Relaxed structures from a DFT study of an O vacancy near the interface of amorphous SiO2 on amorphous InGaZnO4

They can include metastable forms and reference structures, such as a clean host or a free molecule. Learned potentials proposed many of the starting structures, and made any amorphous part.

A reaction's end (Ga20H2In20O149Si35Zn20, charge +2), relaxed in r2SCAN:
246
Lattice="11 0 0 0 11 0 0 0 26.3236" pbc="T T T"
O 6.877 4.529 -0.002
Si 9.309 10.101 0.138
O 4.718 10.268 0.123
O 7.616 9.959 0.215
O 6.702 1.884 0.429
Zn 0.435 5.776 0.545
O 1.546 7.459 0.519
O 9.736 0.553 0.58
Zn 8.806 2.161 0.617
O 4.636 3.745 0.577
Ga 6.265 0.147 0.738
O 2.162 2.497 0.714
O 2.058 10.391 0.815
In 5.399 5.788 0.892
O 9.527 6.018 0.99
O 6.594 7.486 1.175
O 9.997 9.023 1.177
Zn 3.004 3.865 1.944
In 8.591 7.575 1.862
Ga 0.903 8.724 1.854
In 1.881 1.003 2.159
O 9.017 3.231 2.219
O 1.05 4.716 2.166
O 6.039 10.816 2.522
O 4.31 5.405 2.668
Zn 4.615 9.388 2.684
O 2.712 8.454 2.839
Ga 10.671 3.617 2.856
O 10.981 7.498 3.093
O 0.712 10.238 3.144
O 5.991 2.855 3.217
O 0.441 2.014 3.3
O 3.477 10.934 3.333
O 3.113 2.544 3.445
Zn 7.843 2.516 3.517
Zn 3.699 6.984 3.681
O 8.135 8.564 3.658
Ga 5.54 4.531 3.797
Zn 0.791 5.888 3.808
Zn 7.394 10.31 3.855
In 4.977 1.228 4.005
O 7 5.644 3.954
Ga 2.236 9.822 4.129
O 8.544 0.872 4.348
O 5.112 8.249 4.299
In 10.625 0.578 4.547
O 10.383 4.527 4.51
In 9.937 8.219 4.75
O 2.426 6.096 4.882
Zn 6.824 7.424 4.892
Ga 2.49 2.224 5.162
In 8.44 4.955 5.346
O 6.154 10.915 5.297
O 1.653 0.587 5.433
O 4.747 4.582 5.467
O 7.315 3.158 5.638
O 2.552 9.035 5.736
O 10.412 9.917 5.769
O 4.172 1.851 5.917
O 8.603 6.978 5.862
Zn 5.035 9.324 6.005
H 10.314 2.078 6.081
O 0.166 7.099 6.09
Ga 1.928 7.398 6.213
O 1.834 3.573 6.296
In 7.709 1.15 6.367
Zn 10.852 3.621 6.446
Ga 3.155 4.949 6.351
Ga 5.654 3.566 6.75
O 6.223 7.969 6.97
H 10.846 1.084 7.286
O 9.456 4.805 7.283
In 1.972 10.506 7.268
O 2.946 6.468 7.404
Ga 9.97 6.687 7.467
O 6.044 1.873 7.62
O 4.21 10.157 7.576
O 8.122 10.554 7.59
Ga 4.425 0.986 7.66
O 6.572 4.953 7.686
Zn 10.044 9.829 7.686
O 3.946 3.931 7.907
Ga 7.495 8.863 7.943
O -0.001 0.52 8.07
O 2.679 1.254 8.267
O 8.476 2.255 8.338
O 9.199 8.164 8.309
Zn 5.689 6.654 8.406
O 1.31 8.948 8.425
Ga 2.343 3.033 8.512
Ga 7.965 4.06 8.57
O 0.352 6.263 8.739
O 0.503 3.294 8.786
In 2.25 7.094 9.34
Ga 6.766 1.5 9.379
Zn 10.077 1.762 9.359
O 4.324 7.675 9.458
Ga 10.79 4.797 9.626
O 5.018 0.722 9.697
O 6.846 9.079 9.67
Zn 4.843 4.155 9.829
In 4.773 9.628 9.804
O 6.631 3.314 9.917
O 8.948 4.899 9.919
Zn 1.001 9.652 10.236
O 3.155 3.057 10.266
O 6.259 6.104 10.424
O 3.446 5.614 10.535
O 7.728 0.734 10.741
O 10.368 10.589 10.655
In 8.404 9.69 10.914
O 2.889 10.154 10.859
In 3.239 1.167 11.055
Ga 7.925 5.853 11.204
O 1.436 7.98 11.166
O 9.819 2.426 11.285
O 0.536 4.988 11.306
Ga 4.75 6.732 11.319
Zn 2.384 4.321 11.523
O 8.989 7.294 11.647
In 7.733 2.618 11.811
Ga 10.696 0.902 12.007
O 1.347 1.66 12
O 4.789 8.491 12.04
O 5.704 2.447 12.329
In 0.186 6.875 12.405
Zn 10.585 3.832 12.549
O 7.635 4.605 12.547
In 2.751 8.918 12.81
O 7.616 9.485 12.823
O 3.623 1.094 13.142
O 4.576 5.705 13.058
O 2.21 6.866 13.444
O 9.912 10.95 13.384
O 2.457 4.184 13.456
Zn 8.521 7.867 13.527
Ga 5.786 9.174 13.532
Si 5.144 1.515 13.569
O 10.248 5.457 13.636
O 5.954 0.105 13.675
O 10.42 8.337 13.724
O 1.355 10.147 13.734
Zn 7.91 0.144 13.888
O 8.244 2.062 13.944
In 5.985 4.227 13.889
Si 3.144 5.621 13.922
In 1.967 2.112 14.042
O 10.834 2.601 14.013
Si 10.849 9.827 14.177
O 6.678 7.729 14.371
O 4.111 9.188 14.527
O 5.171 2.54 14.79
Si 9.478 2.525 14.928
Si 9.778 5.434 15.19
O 8.674 6.626 15.406
O 9.114 3.994 15.495
O 6.384 5.289 15.53
O 3.469 5.618 15.496
Si 7.023 6.723 15.623
O 10.371 9.995 15.722
O 2.076 2.055 16.017
O 0.06 5.66 16.122
Si 4.065 9.692 16.096
O 9.76 1.523 16.153
O 5.394 10.591 16.271
O 7.901 10.79 16.402
O 2.75 10.543 16.461
Si 9.511 0.003 16.65
Si 3.613 5.102 17.038
O 6.651 7.425 17.02
O 4.408 3.721 17.078
O 4.217 8.468 17.122
Si 6.523 0.178 17.244
Si 2.465 1.004 17.155
O 6.322 1.773 17.409
O 2.107 4.951 17.631
Si 0.591 5.514 17.637
Si 5.272 7.501 17.883
O 3.792 1.401 18.014
Si 4.971 2.512 17.963
O 4.482 6.104 17.97
O 1.257 0.894 18.22
O 9.893 10.779 18.185
O 0.575 7.007 18.268
O 10.591 4.558 18.485
O 6.508 10.501 18.711
Si 10.903 0.717 19.058
O 10.067 2.087 19.266
O 5.763 8.061 19.327
O 5.363 3.078 19.435
O 2.608 8.099 19.601
Si 1.155 7.389 19.716
Si 10.337 3.592 19.759
Si 5.888 9.591 19.896
O 4.357 9.959 20.301
O 3.123 4.026 20.404
O 0.242 0.047 20.476
O 0.168 8.412 20.488
O 1.326 6.031 20.567
O 0.655 3.513 20.68
Si 4.699 3.856 20.671
O 9.114 4.136 20.702
O 5.269 5.364 20.875
Si 3.337 8.835 20.855
Si 1.776 4.577 21.077
Si 0.608 9.735 21.33
O 6.732 9.76 21.256
O 2.186 9.606 21.689
O 4.057 7.674 21.752
O 4.93 3.021 22.037
Si 5.017 6.414 22.078
Si 8.813 3.974 22.282
O 6.483 6.968 22.445
O 7.515 3.059 22.532
O 1.935 4.699 22.676
O 10.839 9.813 22.73
O 6.067 0.837 22.843
Si 6.752 10.372 22.774
O 8.904 8.049 22.905
Si 6.09 2.433 22.986
O 10.139 3.401 23.01
O 8.545 5.411 23.065
O 8.332 10.619 23.097
O 4.377 5.573 23.344
Si 7.852 6.89 23.25
Si 9.441 9.502 23.426
Si 2.929 5.038 23.883
O 6.079 9.398 23.858
O 5.764 2.862 24.524
Si 10.559 3.403 24.575
O 2.345 6.305 24.734
O 0.732 2.321 24.82
O 2.975 3.669 24.776
O 7.56 6.922 24.863
O 9.711 9.507 25.016
O 2.983 0.89 25.145
O 2.822 9.059 25.077
O 10.89 4.899 25.17
O 9.13 3.135 25.341
Si 2.246 2.348 25.413
In 8.7 5.244 25.608
In 6.166 8.448 25.631
Si 2.741 7.544 25.697
Si 3.129 10.441 25.905
Si 5.936 3.196 26.089
O 4.296 7.263 26.179

A reaction's end (Ga20H2In20O149Si35Zn20, charge +2), relaxed in r2SCAN:
246
Lattice="11 0 0 0 11 0 0 0 26.3236" pbc="T T T"
Si 9.303 10.145 0.12
O 7.608 10.015 0.194
O 4.667 10.306 0.205
O 6.704 1.941 0.405
Zn 0.472 5.813 0.545
O 1.558 7.499 0.521
O 9.732 0.599 0.553
Zn 8.809 2.21 0.637
O 4.644 3.801 0.582
Ga 6.254 0.207 0.684
O 2.159 2.553 0.736
O 1.98 10.432 0.806
In 5.429 5.838 0.914
O 9.569 6.025 1.014
O 6.687 7.497 1.174
O 10.002 9.075 1.161
Ga 0.896 8.798 1.841
In 8.685 7.589 1.93
Zn 3.008 3.937 1.956
In 1.812 1.057 2.159
O 9.036 3.278 2.237
O 1.081 4.81 2.208
O 6.044 10.91 2.473
Zn 4.58 9.471 2.568
O 4.323 5.475 2.679
O 2.676 8.525 2.803
Ga 10.683 3.724 2.862
O 10.929 7.584 3.101
O 6.046 2.941 3.221
O 0.685 10.317 3.188
O 3.451 0.012 3.257
O 0.443 2.114 3.332
O 3.162 2.633 3.466
Zn 7.889 2.565 3.558
Zn 3.676 7.075 3.683
O 8.188 8.629 3.695
Ga 5.558 4.607 3.797
Zn 7.378 10.342 3.76
In 4.966 1.308 3.891
Zn 0.811 6.027 3.874
O 7.031 5.705 3.979
Ga 2.246 9.882 4.105
O 5.128 8.327 4.171
O 8.563 0.871 4.346
O 10.364 4.642 4.506
In 10.664 0.699 4.646
Zn 6.837 7.512 4.848
In 9.994 8.341 4.824
O 2.433 6.261 4.927
Ga 2.584 2.315 5.192
O 6.063 10.931 5.184
O 1.727 0.702 5.429
In 8.399 5.025 5.422
O 4.792 4.662 5.474
O 7.334 3.137 5.688
O 2.659 9.148 5.704
O 4.315 1.978 5.923
O 8.65 7.063 5.893
Zn 4.933 9.344 5.915
O 10.575 10.014 5.882
H 10.361 2.215 6.11
O 0.248 7.159 6.101
Ga 3.166 5.084 6.237
In 7.54 1.05 6.261
O 1.909 3.684 6.273
Zn 10.95 3.785 6.286
Ga 1.961 7.638 6.518
Ga 5.62 3.537 6.754
O 6.178 7.971 6.846
O 9.512 4.859 7.274
In 1.863 10.597 7.264
H 9.399 2.519 7.424
O 3.186 6.513 7.404
O 8.055 10.482 7.449
Ga 10.022 6.753 7.462
Ga 4.449 0.973 7.608
O 6.597 4.954 7.644
O 4.261 10.163 7.576
O 6.122 1.796 7.716
Zn 9.929 10.009 7.748
Ga 7.468 8.772 7.905
O 4.055 3.978 7.957
Zn 5.334 6.605 8.036
O 2.726 1.333 8.17
O 8.844 2.373 8.215
O 1.621 8.707 8.187
O 9.216 8.204 8.327
O 0.242 0.12 8.591
Ga 2.474 3.102 8.554
Ga 7.98 4.097 8.581
O 0.426 6.234 8.694
O 0.631 3.301 8.84
Zn 10.444 1.713 9.381
In 2.3 7.024 9.42
Ga 6.567 1.397 9.547
O 4.4 7.581 9.481
Ga 10.821 4.796 9.606
O 6.817 9.059 9.617
In 4.724 9.564 9.746
O 4.902 0.663 9.765
O 6.782 3.224 9.867
Zn 4.975 4.202 9.906
O 8.981 4.904 9.917
Zn 0.926 9.651 10.037
O 3.251 3.042 10.313
O 3.401 5.612 10.598
O 6.2 5.843 10.573
O 7.767 0.653 10.66
O 2.824 10.092 10.771
In 8.366 9.545 10.928
In 3.156 1.109 11.039
O 10.324 10.285 10.959
O 1.357 7.986 11.106
O 9.878 2.306 11.268
O 0.53 4.964 11.303
Ga 7.92 5.759 11.253
Ga 4.762 6.695 11.349
Zn 2.38 4.278 11.54
O 8.919 7.247 11.671
In 7.825 2.502 11.826
O 1.311 1.569 12.008
O 4.762 8.466 12.032
Ga 10.673 0.748 12.069
O 5.767 2.351 12.239
In 0.165 6.867 12.397
Zn 10.604 3.78 12.537
O 7.727 4.483 12.581
In 2.703 8.901 12.757
O 7.585 9.447 12.852
O 3.626 1.07 13.097
O 4.576 5.659 13.082
O 2.21 6.836 13.395
Si 5.156 1.484 13.502
O 2.439 4.154 13.471
Ga 5.757 9.139 13.535
O 10.263 5.421 13.628
Zn 8.501 7.84 13.563
O 9.896 10.943 13.553
O 5.942 0.073 13.687
O 10.4 8.295 13.762
O 1.337 10.098 13.764
In 6.027 4.201 13.864
Si 3.133 5.596 13.923
Zn 7.89 0.08 13.985
O 8.249 2.012 13.965
In 1.973 2.071 14.037
O 10.845 2.576 14.016
Si 10.84 9.773 14.25
O 6.639 7.686 14.389
O 4.081 9.168 14.511
O 5.161 2.533 14.703
Si 9.494 2.48 14.934
Si 9.78 5.397 15.177
O 8.656 6.577 15.384
O 9.131 3.952 15.498
O 6.37 5.24 15.535
O 3.431 5.626 15.502
Si 7.006 6.675 15.628
O 10.394 9.914 15.812
O 2.08 2.011 16.008
O 0.05 5.652 16.121
Si 4.057 9.654 16.084
O 9.785 1.479 16.161
O 5.391 10.549 16.27
O 7.901 10.775 16.392
O 2.749 10.501 16.479
Si 9.518 10.967 16.676
O 4.377 3.694 17.044
Si 3.596 5.088 17.033
O 6.66 7.37 17.037
O 4.224 8.42 17.098
Si 6.513 0.159 17.235
Si 2.457 0.968 17.155
O 6.295 1.754 17.387
O 2.095 4.944 17.641
Si 0.581 5.513 17.635
Si 4.948 2.5 17.947
Si 5.272 7.468 17.883
O 3.775 1.383 18.021
O 4.481 6.07 17.977
O 1.236 0.86 18.205
O 9.853 10.778 18.227
O 0.562 7.008 18.262
O 10.584 4.562 18.491
O 6.513 10.493 18.708
Si 10.894 0.715 19.067
O 10.078 2.094 19.273
O 5.756 8.055 19.322
O 5.342 3.09 19.409
O 2.598 8.095 19.59
Si 1.138 7.398 19.71
Si 10.346 3.597 19.766
Si 5.877 9.587 19.889
O 4.343 9.957 20.276
O 3.128 4.075 20.416
O 0.253 0.066 20.489
O 0.159 8.434 20.476
O 1.297 6.05 20.578
O 0.664 3.526 20.689
Si 4.705 3.874 20.655
O 9.119 4.133 20.705
Si 3.333 8.83 20.84
O 5.305 5.37 20.871
Si 1.772 4.604 21.088
Si 0.612 9.744 21.33
O 6.699 9.766 21.264
O 4.061 7.672 21.734
O 2.188 9.597 21.687
O 4.937 3.027 22.015
Si 5.031 6.422 22.068
Si 8.819 3.983 22.285
O 7.52 3.072 22.544
O 6.486 6.993 22.451
O 1.933 4.732 22.689
O 10.847 9.827 22.733
Si 6.743 10.389 22.777
O 6.064 0.856 22.859
O 8.912 8.069 22.879
Si 6.088 2.454 22.983
O 10.144 3.419 23.022
O 8.555 5.429 23.045
O 8.329 10.634 23.071
Si 7.869 6.904 23.232
O 4.389 5.58 23.332
Si 9.44 9.521 23.41
Si 2.941 5.065 23.887
O 6.079 9.433 23.887
O 5.744 2.904 24.513
Si 10.567 3.441 24.585
O 2.387 6.337 24.75
O 0.734 2.354 24.841
O 2.979 3.7 24.785
O 7.599 6.948 24.849
O 9.691 9.53 25.003
O 2.825 9.096 25.092
O 2.98 0.928 25.176
O 10.912 4.939 25.169
Si 2.246 2.389 25.432
O 9.141 3.185 25.361
In 8.721 5.29 25.628
In 6.231 8.454 25.64
Si 2.766 7.581 25.713
Si 3.096 10.476 25.93
Si 5.933 3.253 26.073
O 4.325 7.321 26.208
O 6.879 4.581 26.297

A reaction's end (Ga20H2In20O149Si35Zn20, charge +2), relaxed in r2SCAN:
246
Lattice="11 0 0 0 11 0 0 0 26.3236" pbc="T T T"
O 6.849 4.579 0.015
Si 9.258 10.149 0.118
O 4.666 10.312 0.128
O 7.569 10.011 0.191
O 6.667 1.935 0.433
O 1.491 7.51 0.479
O 9.689 0.591 0.588
Zn 8.782 2.209 0.62
O 4.6 3.806 0.566
Zn 0.422 5.809 0.551
Ga 6.217 0.199 0.719
O 2.139 2.535 0.727
O 2.003 10.424 0.827
In 5.36 5.841 0.902
O 9.516 6.075 0.999
O 6.563 7.538 1.166
O 9.947 9.069 1.16
Ga 0.822 8.785 1.775
Zn 2.984 3.927 1.937
In 8.554 7.601 1.885
In 1.891 1.05 2.189
O 9.019 3.318 2.183
O 1.066 4.807 2.187
O 5.975 10.862 2.503
Zn 4.606 9.43 2.643
O 4.284 5.452 2.679
O 2.767 8.441 2.717
Ga 10.665 3.72 2.842
O 10.989 7.618 3.115
O 5.924 2.902 3.186
O 0.707 10.291 3.178
O 0.417 2.085 3.277
O 3.105 2.566 3.416
O 3.402 10.964 3.431
Zn 7.793 2.675 3.47
O 8.114 8.62 3.646
Zn 3.714 7.017 3.731
Ga 5.53 4.58 3.802
Zn 7.379 10.368 3.801
O 6.97 5.728 3.927
Zn 0.817 6.017 3.871
In 4.961 1.259 4.029
Ga 2.245 9.656 4.012
O 8.457 0.985 4.218
O 5.082 8.338 4.304
In 10.504 0.633 4.41
O 10.334 4.686 4.439
In 9.918 8.317 4.789
Zn 6.81 7.503 4.887
O 2.399 6.344 4.961
Ga 2.524 2.407 5.154
O 6.19 10.967 5.282
In 8.394 5.04 5.361
O 4.717 4.617 5.451
O 7.302 3.246 5.555
O 2.324 9.262 5.744
O 9.978 10.14 5.741
O 1.382 0.972 5.763
O 4.09 1.796 5.93
O 8.583 7.049 5.861
H 10.237 2.232 5.983
Zn 5.065 9.413 5.994
O 1.76 3.8 6.054
O 0.161 7.241 6.127
In 7.739 1.238 6.283
Zn 10.828 3.758 6.267
Ga 3.1 5.096 6.295
H 0.744 1.425 6.356
Ga 1.884 7.652 6.527
Ga 5.586 3.63 6.805
O 6.212 8.018 6.947
O 9.492 4.872 7.255
O 3.079 6.568 7.425
In 2.027 10.599 7.442
Ga 9.966 6.77 7.478
O 4.188 10.174 7.539
O 6.085 1.952 7.556
Ga 4.536 0.976 7.741
O 6.608 4.949 7.706
Zn 9.872 10.127 7.71
O 3.89 4.033 7.786
O 7.807 10.73 7.837
Ga 7.45 8.859 8.015
O 8.672 2.22 8.154
Zn 5.497 6.544 8.188
O 9.22 8.329 8.225
O 0.221 0.285 8.33
O 1.593 8.736 8.299
O 2.828 1.34 8.475
Ga 8.018 3.971 8.543
Ga 2.572 3.163 8.707
O 0.353 6.329 8.748
O 0.725 3.388 8.85
Zn 10.386 1.854 9.095
Ga 7.079 1.145 9.206
In 2.328 7.022 9.425
O 4.479 7.516 9.515
O 5.22 0.577 9.615
Ga 10.822 4.842 9.616
O 6.897 8.846 9.768
O 6.935 3.001 9.865
O 8.97 4.913 9.852
In 4.87 9.504 9.89
Zn 0.975 9.541 10.059
O 3.427 3.098 10.425
Zn 5.292 3.756 10.576
O 6.158 5.608 10.722
O 7.817 0.468 10.771
O 3.218 5.715 10.763
O 2.943 10.062 10.754
O 10.386 10.26 10.788
In 3.205 1.081 10.92
In 8.468 9.413 11.035
O 9.881 2.319 11.119
Ga 7.946 5.691 11.246
O 1.434 7.99 11.189
O 0.466 4.941 11.343
Ga 4.733 6.601 11.377
Zn 2.313 4.255 11.592
O 8.87 7.216 11.684
Ga 10.69 0.771 11.847
In 7.837 2.336 11.757
O 1.349 1.553 11.878
O 4.824 8.404 12.047
O 5.75 2.505 12.235
Zn 10.314 3.844 12.49
In 0.316 6.817 12.477
O 7.923 4.357 12.553
In 2.766 8.888 12.778
O 3.632 1.137 13.015
O 7.66 9.392 12.978
O 4.643 5.563 13.127
O 9.956 10.977 13.375
O 5.954 0.094 13.499
Si 5.15 1.507 13.458
O 2.452 4.131 13.515
O 2.296 6.818 13.467
Ga 5.814 9.108 13.54
Zn 8.562 7.752 13.62
O 10.257 5.479 13.664
O 10.451 8.331 13.667
O 1.399 10.133 13.739
In 1.909 2.037 13.941
O 10.812 2.626 13.926
In 6.183 4.146 13.912
Zn 7.91 0.074 13.951
O 8.233 1.989 13.962
Si 3.197 5.54 13.959
Si 10.871 9.824 14.132
O 6.63 7.622 14.419
O 4.134 9.181 14.501
O 5.258 2.479 14.711
Si 9.503 2.484 14.889
Si 9.798 5.395 15.209
O 8.69 6.592 15.438
O 9.124 3.95 15.474
O 3.477 5.616 15.539
O 6.452 5.19 15.585
Si 7.029 6.653 15.669
O 10.37 9.952 15.684
O 2.11 1.973 15.916
O 9.829 1.494 16.114
O 0.08 5.612 16.137
Si 4.097 9.666 16.074
O 5.422 10.588 16.21
O 7.919 10.802 16.368
O 2.773 10.483 16.474
Si 9.542 10.981 16.613
Si 2.473 0.97 17.102
O 4.417 3.701 17.067
Si 3.614 5.08 17.064
O 6.684 7.334 17.081
O 4.287 8.445 17.098
Si 6.532 0.172 17.213
O 6.324 1.761 17.41
O 2.111 4.915 17.667
Si 0.599 5.486 17.654
Si 5.289 7.465 17.906
O 3.787 1.381 17.979
Si 4.966 2.491 17.957
O 4.471 6.084 18.009
O 1.251 0.903 18.159
O 9.903 10.763 18.154
O 0.571 6.99 18.26
O 10.584 4.545 18.497
O 6.499 10.47 18.669
Si 10.914 0.71 19.019
O 10.07 2.071 19.255
O 5.759 8.05 19.348
O 5.336 3.057 19.437
O 2.591 8.097 19.587
Si 1.139 7.385 19.709
Si 10.328 3.573 19.763
Si 5.872 9.594 19.879
O 4.338 9.958 20.275
O 0.27 0.041 20.434
O 3.108 4.036 20.407
O 0.152 8.409 20.48
O 1.305 6.03 20.566
O 0.641 3.504 20.691
Si 4.683 3.855 20.667
O 9.097 4.115 20.695
Si 3.324 8.833 20.837
O 5.268 5.359 20.874
Si 1.757 4.578 21.078
O 6.706 9.803 21.241
Si 0.6 9.736 21.311
O 4.042 7.673 21.735
O 2.175 9.595 21.684
O 4.906 3.03 22.041
Si 5.005 6.418 22.067
Si 8.794 3.991 22.278
O 6.464 6.986 22.439
O 7.493 3.083 22.541
O 1.913 4.711 22.677
O 10.816 9.84 22.703
Si 6.728 10.401 22.764
O 6.045 0.863 22.867
O 8.884 8.078 22.9
Si 6.069 2.46 22.996
O 10.12 3.429 23.014
O 8.532 5.439 23.04
O 8.309 10.648 23.078
Si 7.837 6.91 23.239
O 4.359 5.585 23.338
Si 9.421 9.534 23.407
O 6.056 9.418 23.842
Si 2.908 5.061 23.878
O 5.739 2.908 24.529
Si 10.525 3.441 24.581
O 2.324 6.337 24.718
O 0.692 2.356 24.843
O 2.942 3.699 24.782
O 7.545 6.947 24.854
O 9.684 9.56 25.001
O 2.777 9.102 25.071
O 2.933 0.922 25.154
O 10.859 4.934 25.182
O 9.089 3.177 25.334
Si 2.208 2.385 25.425
In 8.675 5.284 25.628
In 6.143 8.475 25.613
Si 2.708 7.581 25.678
Si 3.08 10.475 25.909
Si 5.906 3.25 26.092
O 4.262 7.306 26.165

A reaction's end (Ga20H2In20O149Si35Zn20, charge +2), relaxed in r2SCAN:
246
Lattice="11 0 0 0 11 0 0 0 26.3236" pbc="T T T"
Si 9.277 10.14 0.124
O 7.588 9.992 0.186
O 4.689 10.301 0.166
O 6.691 1.927 0.432
O 1.512 7.492 0.482
O 9.688 0.583 0.611
O 4.624 3.785 0.579
Zn 0.43 5.795 0.55
Ga 6.256 0.192 0.734
Zn 8.799 2.212 0.659
O 2.157 2.534 0.735
O 2.011 10.426 0.823
In 5.382 5.828 0.899
O 9.524 6.067 0.995
O 6.57 7.537 1.185
O 9.969 9.053 1.156
Ga 0.853 8.772 1.777
In 8.57 7.598 1.889
Zn 3.023 3.9 1.96
In 1.898 1.05 2.193
O 9.018 3.317 2.229
O 1.07 4.777 2.188
O 6.057 10.867 2.523
Zn 4.668 9.417 2.621
O 4.325 5.436 2.688
O 2.799 8.43 2.713
Ga 10.677 3.691 2.875
O -0.001 7.588 3.108
O 5.98 2.887 3.215
O 0.745 10.238 3.152
O 0.392 2.045 3.283
O 3.101 2.551 3.443
O 3.47 10.946 3.353
Zn 7.848 2.627 3.547
Zn 3.743 7.019 3.728
O 8.16 8.627 3.66
Ga 5.588 4.577 3.801
Zn 0.892 6.012 3.795
Zn 7.436 10.383 3.839
O 7.028 5.728 3.933
In 4.963 1.264 4.027
Ga 2.305 9.681 4.006
O 5.119 8.332 4.301
O 8.581 0.975 4.36
In 10.631 0.519 4.47
O 10.369 4.66 4.489
In 9.951 8.264 4.799
O 2.433 6.297 4.94
Zn 6.832 7.509 4.895
Ga 2.467 2.292 5.177
O 6.198 10.957 5.29
In 8.404 5.037 5.402
O 4.812 4.654 5.468
O 1.431 0.831 5.583
O 7.343 3.224 5.588
O 2.419 9.198 5.712
O 10.061 10.049 5.827
O 4.119 1.826 5.936
O 8.583 7.06 5.894
Zn 5.024 9.382 6.003
O 1.866 3.769 6.117
O 0.176 7.139 6.142
H 10.761 2.255 6.223
In 7.688 1.201 6.333
Ga 3.189 5.098 6.278
Zn 0.101 4.319 6.362
Ga 1.882 7.655 6.54
H 10.126 2.39 6.627
Ga 5.619 3.615 6.819
O 6.198 8.002 6.973
O 9.535 4.934 7.278
In 1.928 10.674 7.312
O 3.012 6.524 7.44
Ga 9.939 6.835 7.524
O 4.16 10.179 7.537
O 6.084 1.93 7.6
Ga 4.497 0.978 7.708
O 6.674 4.926 7.71
O 3.969 4.054 7.814
Zn 9.856 10.14 7.782
O 7.788 10.74 7.905
Ga 7.409 8.866 8.044
O 8.789 2.263 8.064
O 1.581 8.77 8.232
Zn 5.56 6.494 8.261
O 9.18 8.35 8.288
O 2.795 1.363 8.431
O 0.226 0.225 8.497
Ga 8.042 3.922 8.563
Ga 2.59 3.19 8.668
O 0.74 3.436 8.847
O 0.312 6.373 8.792
Zn 10.427 1.869 9.147
Ga 6.983 1.077 9.281
In 2.296 7.055 9.423
O 4.459 7.496 9.494
O 5.153 0.571 9.635
Ga 10.812 4.862 9.636
O 6.84 8.86 9.789
In 4.795 9.492 9.841
O 6.964 2.945 9.86
O 8.96 4.885 9.875
Zn 0.941 9.595 9.998
O 3.42 3.096 10.407
Zn 5.299 3.717 10.56
O 6.128 5.595 10.668
O 2.904 10.058 10.739
O 7.791 0.45 10.816
O 3.177 5.731 10.754
In 3.162 1.079 10.891
O 10.35 10.198 10.864
O 9.873 2.299 11.14
In 8.427 9.385 11.061
O 1.39 8.015 11.17
Ga 7.91 5.67 11.251
O 0.465 4.94 11.352
Ga 4.703 6.587 11.364
Zn 2.318 4.251 11.578
O 8.827 7.198 11.688
In 7.837 2.329 11.791
Ga 10.662 0.728 11.874
O 1.315 1.533 11.877
O 4.785 8.384 12.039
O 5.732 2.475 12.209
Zn 10.378 3.809 12.501
In 0.291 6.823 12.468
O 7.843 4.356 12.562
In 2.732 8.889 12.757
O 3.608 1.113 12.984
O 7.631 9.367 13.008
O 4.611 5.544 13.107
Si 5.124 1.484 13.431
O 9.923 10.967 13.418
O 5.929 0.076 13.498
O 2.423 4.116 13.504
O 2.267 6.809 13.456
Ga 5.78 9.08 13.534
Zn 8.534 7.726 13.631
O 10.237 5.458 13.654
O 10.424 8.312 13.684
O 1.369 10.122 13.743
In 1.903 2.009 13.937
O 10.803 2.598 13.945
In 6.132 4.137 13.918
Si 3.165 5.529 13.946
Zn 7.875 0.055 13.983
O 8.214 1.976 13.976
Si 10.846 9.806 14.152
O 6.581 7.576 14.406
O 4.104 9.17 14.494
O 5.21 2.461 14.684
Si 9.487 2.465 14.9
Si 9.777 5.38 15.202
O 8.659 6.57 15.423
O 9.113 3.934 15.479
O 3.46 5.598 15.525
O 6.428 5.159 15.601
Si 6.997 6.626 15.664
O 10.364 9.929 15.711
O 2.105 1.964 15.912
O 9.81 1.478 16.127
O 0.052 5.611 16.137
Si 4.076 9.651 16.068
O 5.408 10.564 16.209
O 7.904 10.784 16.366
O 2.757 10.472 16.474
Si 9.528 10.964 16.626
Si 2.458 0.96 17.1
O 4.398 3.685 17.058
Si 3.596 5.065 17.052
O 6.663 7.322 17.072
O 4.263 8.428 17.091
Si 6.514 0.154 17.21
O 6.304 1.744 17.397
O 2.093 4.899 17.652
Si 0.583 5.477 17.65
Si 5.268 7.452 17.899
O 3.77 1.369 17.983
Si 4.95 2.478 17.952
O 4.453 6.068 17.999
O 1.229 0.896 18.148
O 9.879 10.757 18.171
O 0.569 6.978 18.262
O 10.575 4.537 18.503
O 6.49 10.459 18.669
Si 10.902 0.703 19.024
O 10.062 2.064 19.271
O 5.745 8.038 19.34
O 5.331 3.048 19.428
O 2.593 8.079 19.59
Si 1.138 7.372 19.711
Si 10.328 3.566 19.773
Si 5.867 9.579 19.878
O 4.335 9.947 20.277
O 0.279 0.032 20.432
O 3.113 4.034 20.407
O 0.153 8.4 20.477
O 1.3 6.02 20.573
O 0.646 3.495 20.695
Si 4.688 3.847 20.662
O 9.105 4.113 20.715
Si 3.326 8.817 20.84
O 5.278 5.349 20.869
Si 1.761 4.569 21.082
O 6.704 9.78 21.239
Si 0.604 9.726 21.309
O 4.053 7.661 21.736
O 2.176 9.577 21.687
O 4.916 3.021 22.035
Si 5.018 6.406 22.065
Si 8.803 3.978 22.297
O 6.479 6.97 22.437
O 7.5 3.072 22.554
O 1.924 4.697 22.681
O 10.818 9.835 22.699
Si 6.728 10.384 22.76
O 6.048 0.849 22.854
O 8.896 8.065 22.913
Si 6.072 2.445 22.995
O 10.127 3.41 23.031
O 8.541 5.424 23.069
O 8.308 10.631 23.075
Si 7.845 6.902 23.25
O 4.373 5.572 23.334
Si 9.428 9.527 23.41
O 6.054 9.407 23.844
Si 2.921 5.055 23.879
O 5.739 2.883 24.53
Si 10.547 3.424 24.595
O 2.341 6.339 24.708
O 0.719 2.343 24.849
O 2.959 3.7 24.792
O 7.549 6.944 24.864
O 9.706 9.57 25
O 2.81 9.098 25.085
O 2.972 0.921 25.169
O 10.882 4.923 25.181
Si 2.235 2.381 25.435
O 9.119 3.164 25.365
In 8.692 5.274 25.622
In 6.154 8.471 25.621
Si 2.729 7.572 25.679
Si 3.105 10.472 25.925
Si 5.922 3.234 26.09
O 4.283 7.289 26.163
O 6.86 4.57 26.318
